Relaxed structures: Fm-3m CeO2(111) on P63mc ZnO(0001)A

3 cells of CeO2(111) on 4 of ZnO(0001)A, with [11-2] along [11-20]; the film is strained by −2.7% and −2.7% in the plane and +3.4% along its normal. The learned potential PET-MAD placed the film on the substrate, for up to three pairs of terminations. DFT then relaxed up to 6 Å on each side of the interface, with the rest of the substrate held and the rest of the film rigid, and the same atoms of each slab alone.

The interface (18 Ce, 72 O and 36 Zn atoms), relaxed in r2SCAN+rVV10:
126
Lattice="6.4641 0 0 -3.232 5.5981 0 0 0 56" pbc="T T F"
O 1.612 0.902 7.297
O -0.032 3.749 7.302
O 3.259 3.75 7.3
Zn -1.618 4.667 7.806
Zn 0.236 2.005 7.879
Zn 2.99 2.005 7.875
Zn 1.613 4.393 7.869
O -0.012 1.861 9.818
O 3.242 1.861 9.814
O 1.615 4.678 9.811
O -1.617 4.666 9.855
Zn 1.615 0.912 10.454
Zn 4.846 0.931 10.457
Zn -0.019 3.743 10.453
Zn 3.249 3.742 10.452
O 1.616 0.933 12.424
O 4.848 0.933 12.424
O 0 3.732 12.424
O 3.232 3.732 12.424
Zn 0 1.866 13.049
Zn 3.232 1.866 13.049
Zn -1.616 4.665 13.049
Zn 1.616 4.665 13.049
O 0 1.866 15.025
O 3.232 1.866 15.025
O -1.616 4.665 15.025
O 1.616 4.665 15.025
Zn 1.616 0.933 15.65
Zn 4.848 0.933 15.65
Zn 0 3.732 15.65
Zn 3.232 3.732 15.65
O 1.616 0.933 17.626
O 4.848 0.933 17.626
O 0 3.732 17.626
O 3.232 3.732 17.626
Zn 0 1.866 18.251
Zn 3.232 1.866 18.251
Zn -1.616 4.665 18.251
Zn 1.616 4.665 18.251
O 0 1.866 20.227
O 3.232 1.866 20.227
O -1.616 4.665 20.227
O 1.616 4.665 20.227
Zn 1.616 0.933 20.852
Zn 4.848 0.933 20.852
Zn 0 3.732 20.852
Zn 3.232 3.732 20.852
O 1.616 0.933 22.827
O 4.848 0.933 22.827
O 0 3.732 22.827
O 3.232 3.732 22.827
Zn 0 1.866 23.453
Zn 3.232 1.866 23.453
Zn -1.616 4.665 23.453
Zn 1.616 4.665 23.453
O 0.002 1.866 25.421
O 3.195 1.872 25.414
O -1.599 4.628 25.414
O 1.644 4.697 25.414
Zn 1.603 0.893 26.046
Zn 4.823 0.967 26.046
Zn 0.045 3.739 26.045
Zn 3.234 3.732 26.072
O 1.566 0.796 28.005
O 4.761 1.049 28.004
O 3.237 3.732 28.038
O 0.151 3.753 28.003
Zn 0.004 1.866 28.608
Zn 3.077 1.866 28.668
Zn -1.531 4.527 28.666
Zn 1.7 4.804 28.666
O 0.008 1.867 30.498
O 2.625 1.88 30.593
O -1.311 4.126 30.591
O 1.946 5.192 30.59
Ce 1.045 0.071 31.734
Ce 4.402 1.87 31.734
Ce 1.05 3.661 31.734
O 3.244 0.001 32.513
O 3.243 3.733 32.525
O 0.012 1.867 32.818
O 4.286 1.866 34.146
O 1.106 3.764 34.146
O -2.124 5.57 34.146
Ce 3.244 0.001 34.971
Ce 3.244 3.733 34.971
Ce 0.012 1.867 35.054
O 5.399 0 35.817
O 2.168 1.867 35.817
O -1.066 3.734 35.817
O 3.245 0.001 37.417
O 0.013 1.867 37.417
O 3.245 3.733 37.417
Ce 5.399 0.001 38.237
Ce 2.167 1.867 38.237
Ce -1.065 3.733 38.237
O 1.089 0.001 39.055
O 4.321 1.867 39.055
O 1.089 3.733 39.055
O 5.4 0.001 40.654
O 2.168 1.867 40.654
O -1.064 3.733 40.654
Ce 1.09 0.001 41.474
Ce 4.322 1.867 41.474
Ce 1.09 3.733 41.474
O 3.244 0.001 42.292
O 0.012 1.867 42.292
O 3.244 3.733 42.292
O 1.089 0 43.876
O 4.321 1.866 43.876
O 1.089 3.732 43.876
Ce 3.242 0.002 44.689
Ce 0.01 1.868 44.689
Ce 3.242 3.734 44.689
O 5.397 0 45.521
O 2.165 1.866 45.521
O -1.067 3.732 45.521
O 3.244 0 47.093
O 0.011 1.866 47.093
O 3.244 3.732 47.093
Ce 5.398 0 47.919
Ce 2.166 1.866 47.919
Ce -1.066 3.732 47.919
O 1.088 0.002 48.738
O 4.32 1.868 48.738
O 1.088 3.734 48.738

The strained slab of Fm-3m CeO2(111) alone (18 Ce and 36 O atoms), relaxed in r2SCAN+rVV10:
54
Lattice="6.4641 0 0 -3.232 5.5981 0 0 0 32" pbc="T T F"
O 5.404 0.003 7.115
O 2.172 1.869 7.115
O -1.06 3.735 7.115
Ce 1.094 0.004 7.934
Ce 4.326 1.869 7.934
Ce 1.094 3.736 7.934
O 3.249 0.003 8.758
O 0.017 1.869 8.758
O 3.249 3.735 8.758
O 1.094 0.003 10.32
O 4.326 1.869 10.32
O 1.094 3.736 10.32
Ce 3.249 0.003 11.148
Ce 0.017 1.869 11.148
Ce 3.249 3.735 11.148
O 5.404 0.003 11.967
O 2.172 1.869 11.967
O -1.06 3.736 11.967
O 3.249 0.003 13.562
O 0.017 1.869 13.562
O 3.249 3.735 13.562
Ce 5.404 0.004 14.382
Ce 2.172 1.87 14.382
Ce -1.06 3.736 14.382
O 1.094 0.003 15.2
O 4.326 1.869 15.2
O 1.094 3.735 15.2
O 5.404 0.003 16.799
O 2.172 1.869 16.799
O -1.06 3.735 16.799
Ce 1.094 0.004 17.619
Ce 4.326 1.87 17.619
Ce 1.094 3.736 17.619
O 3.248 0.003 18.437
O 0.016 1.869 18.437
O 3.248 3.735 18.437
O 1.093 0.002 20.022
O 4.325 1.868 20.022
O 1.093 3.734 20.022
Ce 3.246 0.004 20.834
Ce 0.014 1.87 20.834
Ce 3.246 3.736 20.834
O 5.401 0.002 21.666
O 2.169 1.868 21.666
O -1.063 3.734 21.666
O 3.248 0.003 23.239
O 0.016 1.869 23.239
O 3.248 3.735 23.239
Ce 5.402 0.003 24.064
Ce 2.17 1.869 24.064
Ce -1.062 3.735 24.064
O 1.092 0.004 24.884
O 4.324 1.87 24.884
O 1.092 3.736 24.884

The interface (18 Ce, 72 O and 36 Zn atoms), relaxed in r2SCAN+rVV10:
126
Lattice="6.4641 0 0 -3.232 5.5981 0 0 0 56" pbc="T T F"
Zn -1.614 2.807 7.16
O 4.848 1.047 7.988
O -0.098 3.687 7.995
O 3.324 3.684 7.994
O 1.618 0.937 8.073
Zn 1.617 4.67 8.395
Zn 0.111 1.802 8.764
Zn 3.121 1.805 8.766
Zn -1.62 4.796 8.773
O 1.618 4.664 10.468
O -0.006 1.868 10.709
O 3.228 1.867 10.714
O -1.617 4.662 10.715
Zn 1.614 0.933 11.304
Zn 4.846 0.889 11.259
Zn 0.039 3.752 11.262
Zn 3.193 3.751 11.264
O 1.616 0.933 13.246
O 4.848 0.933 13.246
O 0 3.732 13.246
O 3.232 3.732 13.246
Zn 0 1.866 13.871
Zn 3.232 1.866 13.871
Zn -1.616 4.665 13.871
Zn 1.616 4.665 13.871
O 0 1.866 15.847
O 3.232 1.866 15.847
O -1.616 4.665 15.847
O 1.616 4.665 15.847
Zn 1.616 0.933 16.472
Zn 4.848 0.933 16.472
Zn 0 3.732 16.472
Zn 3.232 3.732 16.472
O 1.616 0.933 18.448
O 4.848 0.933 18.448
O 0 3.732 18.448
O 3.232 3.732 18.448
Zn 0 1.866 19.073
Zn 3.232 1.866 19.073
Zn -1.616 4.665 19.073
Zn 1.616 4.665 19.073
O 0 1.866 21.049
O 3.232 1.866 21.049
O -1.616 4.665 21.049
O 1.616 4.665 21.049
Zn 1.616 0.933 21.674
Zn 4.848 0.933 21.674
Zn 0 3.732 21.674
Zn 3.232 3.732 21.674
O 1.616 0.933 23.65
O 4.848 0.933 23.65
O 0 3.732 23.65
O 3.232 3.732 23.65
Zn 0 1.866 24.275
Zn 3.232 1.866 24.275
Zn -1.616 4.665 24.275
Zn 1.616 4.665 24.275
O 3.323 1.749 26.236
O 0.057 2.002 26.236
O -1.761 4.644 26.237
O 1.617 4.664 26.239
Zn 1.617 0.932 26.764
Zn 5.032 0.898 26.921
Zn 3.111 3.59 26.923
Zn -0.06 3.907 26.922
O 1.618 0.931 28.749
O 5.346 0.998 28.866
O 3.044 3.268 28.868
O -0.303 4.126 28.868
Zn 3.491 1.345 29.082
Zn 0.324 2.345 29.082
Zn -2.192 4.701 29.082
O 3.696 0.953 31.089
O 0.563 2.717 31.089
O -2.631 4.72 31.089
Ce 5.921 0.921 31.856
Ce 2.693 2.809 31.855
Ce -0.522 4.66 31.854
O 1.62 4.663 32.65
O 1.62 0.931 32.723
O -1.612 2.797 32.664
O 5.913 0.925 34.244
O 2.701 2.813 34.244
O -0.522 4.651 34.244
Ce 1.62 0.93 35.062
Ce -1.612 2.797 35.07
Ce 1.62 4.662 35.081
O 3.772 0.932 35.89
O 0.543 2.793 35.89
O -2.686 4.665 35.89
O 1.621 0.93 37.485
O -1.611 2.796 37.485
O 1.621 4.662 37.485
Ce 3.775 0.93 38.305
Ce 0.543 2.796 38.305
Ce -2.689 4.662 38.305
O -0.535 0.93 39.123
O 2.697 2.796 39.123
O -0.535 4.662 39.123
O 3.775 0.93 40.722
O 0.543 2.796 40.722
O -2.689 4.662 40.722
Ce -0.534 0.93 41.541
Ce 2.698 2.796 41.541
Ce -0.534 4.662 41.541
O 1.62 0.93 42.36
O -1.612 2.796 42.36
O 1.62 4.662 42.36
O -0.535 0.929 43.944
O 2.697 2.795 43.944
O -0.535 4.661 43.944
Ce 1.618 0.931 44.756
Ce -1.615 2.797 44.756
Ce 1.618 4.663 44.756
O 3.773 0.929 45.589
O 0.541 2.795 45.589
O -2.691 4.661 45.589
O 1.619 0.93 47.161
O -1.613 2.796 47.161
O 1.619 4.662 47.161
Ce 3.773 0.929 47.987
Ce 0.541 2.796 47.987
Ce -2.691 4.662 47.987
O -0.536 0.931 48.806
O 2.696 2.797 48.806
O -0.536 4.663 48.806
